Relaxed structures: R-3c AlF3(10-14) on P21/c La2SiO5(100)

3 cells of AlF3(10-14) on 2 of La2SiO5(100), with [20-2-1] along [001]; the film is strained by +4.3% and +1.2% in the plane and −1.5% along its normal. The learned potential PET-MAD placed the film on the substrate, for up to three pairs of terminations. DFT then relaxed up to 6 Å on each side of the interface, with the rest of the substrate held and the rest of the film rigid, and the same atoms of each slab alone.

The strained slab of R-3c AlF3(10-14) alone (48 Al and 144 F atoms), relaxed in r2SCAN+rVV10:
192
Lattice="7.0117 0 0 0 15.003 0 0 0 33.6" pbc="T T F"
F 1.436 1.439 6.744
F 4.942 2.406 6.752
F 1.465 6.344 6.78
F 4.965 7.457 6.764
F 1.472 11.291 6.789
F 4.98 12.496 6.78
Al 1.314 1.906 8.305
Al 4.82 1.918 8.307
Al 1.32 6.899 8.311
Al 4.824 6.934 8.305
Al 1.322 11.882 8.309
Al 4.826 11.933 8.306
F 6.577 11.491 8.448
F 3.071 12.333 8.448
F 6.574 1.493 8.454
F 3.068 2.323 8.475
F 6.576 6.502 8.454
F 3.07 7.338 8.457
F 0.976 13.425 9.148
F 4.471 0.385 9.154
F 0.972 3.438 9.157
F 4.47 5.4 9.152
F 0.969 8.439 9.153
F 4.471 10.396 9.151
F 1.597 0.792 9.652
F 5.098 3.023 9.663
F 1.6 5.814 9.68
F 5.103 8.024 9.67
F 1.605 10.811 9.685
F 5.097 13.011 9.681
F 2.965 3.995 10.711
Al 1.205 4.396 10.684
Al 4.712 4.435 10.677
F 6.47 4.84 10.716
F 2.967 8.996 10.718
Al 1.207 9.393 10.685
Al 4.712 9.437 10.68
F 6.472 9.834 10.713
F 2.967 13.991 10.711
Al 1.207 14.391 10.676
Al 4.713 14.434 10.682
F 6.473 14.832 10.711
F 4.377 5.914 11.65
F 4.378 0.91 11.652
F 0.864 2.918 11.655
F 0.862 7.915 11.655
F 4.371 10.913 11.651
F 0.866 12.918 11.656
F 1.434 0.433 12.141
F 4.949 3.388 12.138
F 1.434 5.432 12.149
F 4.949 8.391 12.141
F 4.948 13.395 12.146
F 1.436 10.431 12.151
F 6.353 1.485 13.148
Al 1.097 1.91 13.138
Al 4.604 1.916 13.135
F 2.85 2.34 13.137
F 6.353 6.486 13.148
Al 1.097 6.911 13.138
Al 4.604 6.917 13.135
F 2.85 7.341 13.137
F 6.353 11.487 13.148
Al 1.097 11.912 13.138
Al 4.604 11.918 13.135
F 2.85 12.342 13.137
F 4.241 0.442 14.133
F 0.737 3.378 14.135
F 4.241 5.442 14.133
F 0.737 8.379 14.135
F 4.241 10.444 14.133
F 0.737 13.38 14.135
F 1.334 0.892 14.602
F 4.82 2.939 14.602
F 1.334 5.893 14.602
F 4.82 7.94 14.602
F 1.334 10.894 14.602
F 4.82 12.941 14.602
F 2.703 3.985 15.606
Al 0.954 4.416 15.593
Al 4.459 4.411 15.596
F 6.212 4.84 15.596
F 2.703 8.986 15.606
Al 0.954 9.417 15.593
Al 4.459 9.412 15.596
F 6.212 9.841 15.596
F 2.703 13.987 15.606
Al 0.954 14.418 15.593
Al 4.459 14.413 15.596
F 6.212 14.842 15.596
F 4.098 0.878 16.593
F 0.591 2.942 16.591
F 4.098 5.879 16.593
F 0.591 7.943 16.591
F 4.098 10.88 16.593
F 0.591 12.944 16.591
F 1.17 0.438 17.06
F 4.696 3.393 17.061
F 1.17 5.439 17.06
F 4.696 8.394 17.061
F 1.17 10.44 17.06
F 4.696 13.395 17.061
F 6.064 1.485 18.064
Al 0.808 1.91 18.055
Al 4.315 1.916 18.051
F 2.561 2.34 18.054
F 6.064 6.486 18.064
Al 0.808 6.911 18.055
Al 4.315 6.917 18.051
F 2.561 7.341 18.054
F 6.064 11.487 18.064
Al 0.808 11.912 18.055
Al 4.315 11.918 18.051
F 2.561 12.342 18.054
F 3.952 0.442 19.049
F 3.952 5.442 19.049
F 3.952 10.444 19.049
F 0.448 3.378 19.051
F 0.448 8.379 19.051
F 0.448 13.38 19.051
F 1.045 0.892 19.519
F 4.531 2.939 19.518
F 1.045 5.893 19.519
F 4.531 7.94 19.518
F 1.045 10.894 19.519
F 4.531 12.941 19.518
F 2.414 3.985 20.522
Al 0.665 4.416 20.509
Al 4.17 4.411 20.512
F 5.923 4.84 20.512
F 2.414 8.986 20.522
Al 0.665 9.417 20.509
Al 4.17 9.412 20.512
F 5.923 9.841 20.512
F 2.414 13.987 20.522
Al 0.665 14.418 20.509
Al 4.17 14.413 20.512
F 5.923 14.842 20.512
F 3.828 0.883 21.52
F 0.32 2.945 21.523
F 3.828 5.884 21.52
F 0.32 7.946 21.523
F 3.828 10.885 21.52
F 0.32 12.947 21.523
F 0.893 0.424 21.994
F 4.407 3.408 21.998
F 0.893 5.426 21.994
F 4.407 8.409 21.998
F 0.893 10.427 21.994
F 4.407 13.409 21.998
F 5.812 1.487 22.958
Al 0.559 1.895 22.98
Al 4.066 1.935 22.977
F 2.307 2.341 22.954
F 5.812 6.489 22.958
Al 0.559 6.896 22.98
Al 4.066 6.936 22.977
F 2.307 7.342 22.954
F 5.812 11.489 22.958
Al 0.559 11.897 22.98
Al 4.066 11.937 22.977
F 2.307 12.343 22.954
F 3.673 0.526 23.993
F 0.163 3.297 24.007
F 3.673 5.527 23.993
F 0.163 8.298 24.007
F 3.673 10.528 23.993
F 0.163 13.299 24.007
F 0.799 0.925 24.502
F 4.301 2.9 24.5
F 0.799 5.926 24.502
F 4.301 7.901 24.5
F 0.799 10.927 24.502
F 4.301 12.902 24.5
F 2.204 3.989 25.216
F 5.707 4.832 25.219
F 2.204 8.99 25.216
F 5.707 9.833 25.219
F 2.204 13.991 25.216
F 5.707 14.834 25.219
Al 0.449 4.398 25.365
Al 3.954 4.432 25.355
Al 0.449 9.399 25.365
Al 3.954 9.433 25.355
Al 0.449 14.4 25.365
Al 3.954 14.434 25.355
F 0.326 3.93 26.937
F 3.812 4.948 26.91
F 0.326 8.931 26.937
F 3.812 9.949 26.91
F 0.326 13.931 26.937
F 3.812 14.95 26.91

The interface (48 Al, 144 F, 48 La, 120 O and 24 Si atoms), relaxed in r2SCAN+rVV10:
384
Lattice="7.0117 0 0 0 15.003 0 0 0 60.48" pbc="T T F"
O 6.694 1.685 7.131
O 3.188 2.057 7.121
O 5.381 4.184 7.08
La 3.077 4.416 7.099
La 6.583 6.833 7.098
O 1.875 7.061 7.078
O 6.694 9.187 7.131
O 3.188 9.559 7.121
O 5.381 11.686 7.08
La 3.077 11.918 7.099
La 6.583 14.335 7.098
O 1.875 14.562 7.078
Si 2.995 0.573 7.71
Si 6.502 3.172 7.715
O 0.812 4.177 7.747
O 4.316 7.069 7.747
Si 2.995 8.075 7.71
Si 6.502 10.673 7.715
O 0.812 11.678 7.747
O 4.316 14.571 7.747
O 6.638 6.611 9.35
O 6.638 14.112 9.35
O 2.751 0.82 9.353
O 6.256 2.931 9.358
O 3.131 4.634 9.35
O 2.751 8.322 9.353
O 6.256 10.433 9.358
O 3.131 12.136 9.35
La 0.793 4.695 10.234
La 4.298 6.557 10.232
La 0.793 12.196 10.234
La 4.298 14.059 10.232
La 0.518 1.007 10.476
La 4.025 2.742 10.48
La 0.518 8.509 10.476
La 4.025 10.243 10.48
O 5.261 0.927 11.361
O 1.755 2.817 11.363
O 5.526 4.762 11.431
O 2.02 6.491 11.431
O 5.261 8.428 11.361
O 1.755 10.319 11.363
O 5.526 12.263 11.431
O 2.02 13.992 11.431
O 0.614 0.531 12.943
O 4.12 3.22 12.943
O 0.614 8.032 12.943
O 4.12 10.722 12.943
Si 5.333 4.335 12.994
Si 1.827 6.917 12.994
Si 5.333 11.837 12.994
Si 1.827 14.418 12.994
O 3.093 0.281 13.572
O 6.598 3.47 13.572
O 3.093 7.782 13.572
O 6.598 10.972 13.572
La 5.428 1.155 13.79
La 1.922 2.596 13.79
La 5.428 8.656 13.79
La 1.922 10.098 13.79
O 1.589 5.646 13.949
O 5.095 5.607 13.949
O 1.589 13.147 13.949
O 5.095 13.108 13.949
O 0.286 1.856 15.58
O 3.792 1.895 15.58
O 0.286 9.357 15.58
O 3.792 9.396 15.58
La 6.964 4.905 15.739
La 3.458 6.347 15.739
La 6.964 12.407 15.739
La 3.458 13.848 15.739
O 2.288 4.032 15.957
O 5.793 7.221 15.957
O 2.288 11.533 15.957
O 5.793 14.722 15.957
Si 0.047 0.585 16.535
Si 3.553 3.166 16.535
Si 0.047 8.086 16.535
Si 3.553 10.668 16.535
O 4.766 4.281 16.586
O 1.26 6.971 16.586
O 4.766 11.783 16.586
O 1.26 14.472 16.586
O 6.862 0.994 18.112
O 3.356 2.757 18.112
O 6.862 8.495 18.112
O 3.356 10.259 18.112
O 0.116 4.699 18.167
O 3.622 6.553 18.167
O 0.116 12.201 18.167
O 3.622 14.055 18.167
La 4.862 4.686 19.06
La 1.357 6.566 19.06
La 4.862 12.187 19.06
La 1.357 14.068 19.06
La 4.567 0.935 19.263
La 1.062 2.816 19.263
La 4.567 8.437 19.263
La 1.062 10.317 19.263
O 2.303 0.948 20.155
O 5.808 2.802 20.155
O 2.568 4.744 20.211
O 6.074 6.508 20.211
O 2.303 8.45 20.155
O 5.808 10.304 20.155
O 2.568 12.246 20.211
O 6.074 14.009 20.211
O 4.664 0.531 21.737
O 1.158 3.22 21.737
O 4.664 8.032 21.737
O 1.158 10.722 21.737
Si 2.371 4.335 21.788
Si 5.877 6.917 21.788
Si 2.371 11.837 21.788
Si 5.877 14.418 21.788
O 0.131 0.281 22.366
O 3.637 3.47 22.366
O 0.131 7.782 22.366
O 3.637 10.972 22.366
La 2.466 1.155 22.583
La 5.972 2.596 22.583
La 2.466 8.656 22.583
La 5.972 10.098 22.583
O 2.132 5.607 22.743
O 5.638 5.646 22.743
O 2.132 13.108 22.743
O 5.638 13.147 22.743
O 0.83 1.895 24.374
O 4.335 1.856 24.374
O 0.83 9.396 24.374
O 4.335 9.357 24.374
La 4.002 4.905 24.533
La 0.496 6.347 24.533
La 4.002 12.407 24.533
La 0.496 13.848 24.533
O 6.337 4.032 24.751
O 2.831 7.221 24.751
O 6.337 11.533 24.751
O 2.831 14.722 24.751
Si 4.097 0.585 25.329
Si 0.591 3.166 25.329
Si 4.097 8.086 25.329
Si 0.591 10.668 25.329
O 1.804 4.281 25.38
O 5.31 6.971 25.38
O 1.804 11.783 25.38
O 5.31 14.472 25.38
O 3.878 0.935 26.923
O 0.415 2.716 26.888
O 4.2 4.686 26.887
O 0.696 6.586 26.888
O 3.922 8.536 26.89
O 0.374 10.319 26.925
O 4.097 12.255 27.06
O 0.593 14.013 27.056
La 1.934 4.748 27.786
La 5.439 6.521 27.797
La 5.152 2.825 27.954
La 1.65 8.439 27.969
La 1.839 12.226 27.967
La 5.346 14.048 27.967
La 1.593 0.926 28.129
La 5.101 10.342 28.126
O 2.833 2.849 28.803
O 6.339 8.425 28.813
O 6.316 0.952 28.948
O 6.758 4.705 28.883
O 3.253 6.552 28.917
O 2.815 10.32 28.949
O 6.436 12.369 29.454
O 2.915 13.923 29.46
O 5.172 3.389 30.32
O 1.673 7.894 30.337
Si 6.455 4.438 30.493
Si 2.955 6.845 30.525
O 1.618 0.845 30.587
O 5.132 10.452 30.583
Si 6.296 11.587 30.924
Si 2.78 14.712 30.927
La 2.927 3.087 31.089
La 6.435 8.204 31.095
O 4.103 0.631 31.16
O 0.528 3.442 31.194
O 2.693 5.441 31.244
O 6.184 5.856 31.18
O 4.037 7.859 31.211
O 0.606 10.664 31.161
La 6.372 1.244 31.278
La 2.877 10.059 31.28
O 5.792 12.469 32.186
O 2.276 13.84 32.194
F 5.114 2.861 32.864
F 1.629 8.461 32.874
F 2.089 2.161 33.234
F 5.586 9.216 33.21
F 2.649 11.447 33.319
F 6.149 14.88 33.307
Al 2.293 13.115 33.82
Al 5.794 13.216 33.804
F 0.525 12.861 34.102
F 4.031 13.502 34.095
F 0.062 2.91 34.42
Al 5.272 3.114 34.508
F 3.564 3.747 34.502
F 0.057 7.693 34.526
Al 1.768 8.314 34.532
F 3.565 8.544 34.456
Al 1.835 3.151 34.562
Al 5.333 8.278 34.572
F 5.423 11.692 35.111
F 1.926 14.729 35.123
F 4.987 1.637 35.307
F 1.496 4.732 35.259
F 4.975 6.698 35.26
F 1.473 9.798 35.312
F 5.618 4.338 35.701
F 2.136 7.088 35.71
F 2.288 12.244 35.699
F 5.763 14.177 35.713
F 2.225 2.17 35.895
F 5.731 9.275 35.887
F 0.14 1.057 36.649
F 3.648 10.378 36.647
Al 1.897 0.562 36.691
Al 5.413 0.553 36.722
Al 1.908 10.88 36.726
Al 5.404 10.871 36.697
F 3.532 5.293 36.775
Al 1.773 5.697 36.791
Al 5.278 5.73 36.789
F 0.026 6.136 36.77
F 3.65 0.242 36.883
F 0.146 11.202 36.876
F 5.109 2.179 37.721
F 1.458 4.236 37.738
F 4.979 7.203 37.736
F 1.587 9.271 37.728
F 5 12.265 37.712
F 1.496 14.175 37.716
F 2.039 1.712 38.224
F 5.565 4.696 38.201
F 2.046 6.741 38.203
F 5.556 9.731 38.223
F 2.159 11.756 38.25
F 5.669 14.692 38.252
F 7.002 2.794 39.224
Al 1.746 3.22 39.215
Al 5.253 3.225 39.211
F 3.499 3.649 39.214
F 7.002 7.795 39.224
Al 1.746 8.221 39.215
Al 5.253 8.226 39.211
F 3.499 8.65 39.214
F 7.002 12.796 39.224
Al 1.746 13.222 39.215
Al 5.253 13.227 39.211
F 3.499 13.651 39.214
F 4.89 1.751 40.209
F 1.386 4.688 40.211
F 4.89 6.752 40.209
F 1.386 9.689 40.211
F 4.89 11.753 40.209
F 1.386 14.69 40.211
F 1.983 2.202 40.679
F 5.469 4.248 40.678
F 1.983 7.203 40.679
F 5.469 9.249 40.678
F 1.983 12.204 40.679
F 5.469 14.25 40.678
F 3.352 0.294 41.682
Al 1.603 0.725 41.669
Al 5.108 0.719 41.672
F 6.861 1.149 41.672
F 3.352 5.295 41.682
Al 1.603 5.726 41.669
Al 5.108 5.72 41.672
F 6.861 6.15 41.672
F 3.352 10.296 41.682
Al 1.603 10.727 41.669
Al 5.108 10.721 41.672
F 6.861 11.151 41.672
F 4.747 2.187 42.669
F 1.24 4.252 42.667
F 4.747 7.188 42.669
F 1.24 9.252 42.667
F 4.747 12.189 42.669
F 1.24 14.254 42.667
F 1.819 1.748 43.136
F 5.345 4.702 43.137
F 1.819 6.749 43.136
F 5.345 9.703 43.137
F 1.819 11.75 43.136
F 5.345 14.704 43.137
F 6.713 2.794 44.14
Al 1.458 3.22 44.131
Al 4.964 3.225 44.127
F 3.21 3.649 44.13
F 6.713 7.795 44.14
Al 1.458 8.221 44.131
Al 4.964 8.226 44.127
F 3.21 8.65 44.13
F 6.713 12.796 44.14
Al 1.458 13.222 44.131
Al 4.964 13.227 44.127
F 3.21 13.651 44.13
F 4.601 1.751 45.125
F 1.097 4.688 45.127
F 4.601 6.752 45.125
F 1.097 9.689 45.127
F 4.601 11.753 45.125
F 1.097 14.69 45.127
F 1.694 2.202 45.595
F 5.18 4.248 45.594
F 1.694 7.203 45.595
F 5.18 9.249 45.594
F 1.694 12.204 45.595
F 5.18 14.25 45.594
F 3.063 0.294 46.598
Al 1.314 0.725 46.585
Al 4.819 0.719 46.589
F 6.572 1.149 46.588
F 3.063 5.295 46.598
Al 1.314 5.726 46.585
Al 4.819 5.72 46.589
F 6.572 6.15 46.588
F 3.063 10.296 46.598
Al 1.314 10.727 46.585
Al 4.819 10.721 46.589
F 6.572 11.151 46.588
F 4.47 2.18 47.601
F 0.958 4.266 47.618
F 4.47 7.181 47.601
F 0.958 9.267 47.618
F 4.47 12.182 47.601
F 0.958 14.268 47.618
F 1.551 1.738 48.071
F 5.064 4.706 48.059
F 1.551 6.739 48.071
F 5.064 9.707 48.059
F 1.551 11.74 48.071
F 5.064 14.708 48.059
F 6.466 2.773 49.015
Al 4.718 3.234 49.045
F 2.952 3.647 49.018
F 6.466 7.774 49.015
Al 4.718 8.235 49.045
F 2.952 8.648 49.018
F 6.466 12.775 49.015
Al 4.718 13.236 49.045
F 2.952 13.649 49.018
Al 1.206 3.206 49.053
Al 1.206 8.207 49.053
Al 1.206 13.208 49.053
F 4.338 1.847 50.12
F 0.821 4.599 50.114
F 4.338 6.848 50.12
F 0.821 9.601 50.114
F 4.338 11.848 50.12
F 0.821 14.601 50.114
F 4.975 4.209 50.549
F 4.975 9.21 50.549
F 4.975 14.211 50.549
F 1.464 2.257 50.568
F 1.464 7.258 50.568
F 1.464 12.259 50.568
F 2.866 0.331 51.276
F 6.368 1.168 51.288
F 2.866 5.332 51.276
F 6.368 6.169 51.288
F 2.866 10.333 51.276
F 6.368 11.17 51.288
Al 1.113 0.75 51.446
Al 4.633 0.7 51.449
Al 4.633 5.701 51.449
Al 1.113 5.751 51.446
Al 4.633 10.702 51.449
Al 1.113 10.752 51.446
F 1.062 0.516 53.078
F 4.601 0.786 53.089
F 1.062 5.517 53.078
F 4.601 5.787 53.089
F 1.062 10.518 53.078
F 4.601 10.788 53.089

The strained slab of R-3c AlF3(10-14) alone (48 Al and 144 F atoms), relaxed in r2SCAN+rVV10:
192
Lattice="7.0117 0 0 0 15.003 0 0 0 33.6" pbc="T T F"
F 1.978 2.821 6.707
F 5.5 3.844 6.73
F 1.972 7.791 6.73
F 5.463 8.772 6.71
F 5.5 13.931 6.749
F 2.003 12.673 6.761
Al 1.848 3.293 8.267
Al 5.357 3.32 8.271
Al 1.843 8.302 8.277
Al 5.345 8.316 8.273
Al 1.839 13.28 8.271
Al 5.344 13.34 8.267
F 0.093 2.884 8.419
F 3.603 3.717 8.421
F 0.09 7.9 8.432
F 3.593 8.734 8.429
F 0.082 12.891 8.412
F 3.587 13.735 8.405
F 5.004 1.785 9.114
F 1.496 4.82 9.12
F 5.002 6.784 9.122
F 1.5 9.842 9.115
F 4.986 11.805 9.111
F 1.48 14.818 9.112
F 2.126 2.191 9.622
F 5.633 4.407 9.635
F 2.12 7.202 9.633
F 5.617 9.429 9.621
F 5.623 14.409 9.646
F 2.116 12.215 9.652
Al 1.73 0.785 10.638
Al 5.236 0.829 10.645
Al 1.732 5.788 10.645
Al 5.239 5.822 10.645
Al 1.725 10.789 10.649
Al 5.232 10.835 10.639
F 3.49 0.388 10.678
F 6.996 1.222 10.673
F 3.491 5.384 10.681
F 6.997 6.226 10.676
F 3.486 10.393 10.673
F 6.991 11.238 10.682
F 4.894 2.305 11.618
F 1.388 4.312 11.621
F 4.901 7.301 11.619
F 1.38 9.31 11.619
F 4.903 12.313 11.614
F 1.393 14.313 11.617
F 1.96 1.835 12.099
F 5.467 4.788 12.114
F 1.956 6.83 12.111
F 5.475 9.787 12.102
F 1.948 11.821 12.122
F 5.471 14.793 12.11
F 6.874 2.881 13.114
Al 1.619 3.306 13.104
Al 5.125 3.312 13.101
F 3.371 3.736 13.103
F 6.874 7.882 13.114
Al 1.619 8.307 13.104
Al 5.125 8.312 13.101
F 3.371 8.737 13.103
F 6.874 12.883 13.114
Al 1.619 13.308 13.104
Al 5.125 13.313 13.101
F 3.371 13.738 13.103
F 4.762 1.837 14.099
F 1.258 4.774 14.101
F 4.762 6.838 14.099
F 1.258 9.775 14.101
F 4.762 11.839 14.099
F 1.258 14.776 14.101
F 1.855 2.288 14.568
F 5.341 4.335 14.568
F 1.855 7.289 14.568
F 5.341 9.336 14.568
F 1.855 12.29 14.568
F 5.341 14.337 14.568
F 3.224 0.38 15.572
Al 1.475 0.811 15.559
Al 4.98 0.806 15.562
F 6.733 1.235 15.562
F 3.224 5.381 15.572
Al 1.475 5.812 15.559
Al 4.98 5.807 15.562
F 6.733 6.236 15.562
F 3.224 10.382 15.572
Al 1.475 10.813 15.559
Al 4.98 10.808 15.562
F 6.733 11.237 15.562
F 4.619 2.274 16.558
F 1.112 4.338 16.557
F 4.619 7.275 16.558
F 1.112 9.339 16.557
F 4.619 12.276 16.558
F 1.112 14.34 16.557
F 1.691 1.834 17.026
F 5.217 4.788 17.026
F 1.691 6.835 17.026
F 5.217 9.79 17.026
F 1.691 11.836 17.026
F 5.217 14.79 17.026
F 6.586 2.881 18.03
Al 1.33 3.306 18.02
Al 4.837 3.312 18.017
F 3.082 3.736 18.02
F 6.586 7.882 18.03
Al 1.33 8.307 18.02
Al 4.837 8.312 18.017
F 3.082 8.737 18.02
F 6.586 12.883 18.03
Al 1.33 13.308 18.02
Al 4.837 13.313 18.017
F 3.082 13.738 18.02
F 4.473 1.837 19.015
F 0.969 4.774 19.017
F 4.473 6.838 19.015
F 0.969 9.775 19.017
F 4.473 11.839 19.015
F 0.969 14.776 19.017
F 1.567 2.288 19.485
F 5.053 4.335 19.484
F 1.567 7.289 19.485
F 5.053 9.336 19.484
F 1.567 12.29 19.485
F 5.053 14.337 19.484
F 2.935 0.38 20.488
Al 1.186 0.811 20.475
Al 4.691 0.806 20.478
F 6.444 1.235 20.477
F 2.935 5.381 20.488
Al 1.186 5.812 20.475
Al 4.691 5.807 20.478
F 6.444 6.236 20.477
F 2.935 10.382 20.488
Al 1.186 10.813 20.475
Al 4.691 10.808 20.478
F 6.444 11.237 20.477
F 4.342 2.267 21.491
F 0.83 4.352 21.508
F 4.342 7.268 21.491
F 0.83 9.353 21.508
F 4.342 12.269 21.491
F 0.83 14.354 21.508
F 4.936 4.793 21.949
F 4.936 9.794 21.949
F 4.936 14.795 21.949
F 1.423 1.824 21.96
F 1.423 6.825 21.96
F 1.423 11.826 21.96
F 6.338 2.86 22.905
Al 1.078 3.293 22.943
Al 4.59 3.32 22.935
F 2.824 3.733 22.908
F 6.338 7.861 22.905
Al 1.078 8.294 22.943
Al 4.59 8.321 22.935
F 2.824 8.734 22.908
F 6.338 12.862 22.905
Al 1.078 13.295 22.943
Al 4.59 13.322 22.935
F 2.824 13.735 22.908
F 4.211 1.933 24.009
F 0.693 4.686 24.004
F 4.211 6.934 24.009
F 0.693 9.687 24.004
F 4.211 11.935 24.009
F 0.693 14.688 24.004
F 4.847 4.295 24.439
F 4.847 9.296 24.439
F 4.847 14.297 24.439
F 1.337 2.344 24.458
F 1.337 7.345 24.458
F 1.337 12.345 24.458
F 2.738 0.417 25.166
F 6.241 1.254 25.178
F 2.738 5.418 25.166
F 6.241 6.255 25.178
F 2.738 10.419 25.166
F 6.241 11.256 25.178
Al 0.985 0.836 25.336
Al 4.505 0.786 25.338
Al 0.985 5.837 25.336
Al 4.505 5.787 25.338
Al 0.985 10.838 25.336
Al 4.505 10.789 25.338
F 0.934 0.602 26.968
F 4.473 0.872 26.979
F 0.934 5.603 26.968
F 4.473 5.873 26.979
F 0.934 10.604 26.968
F 4.473 10.874 26.979
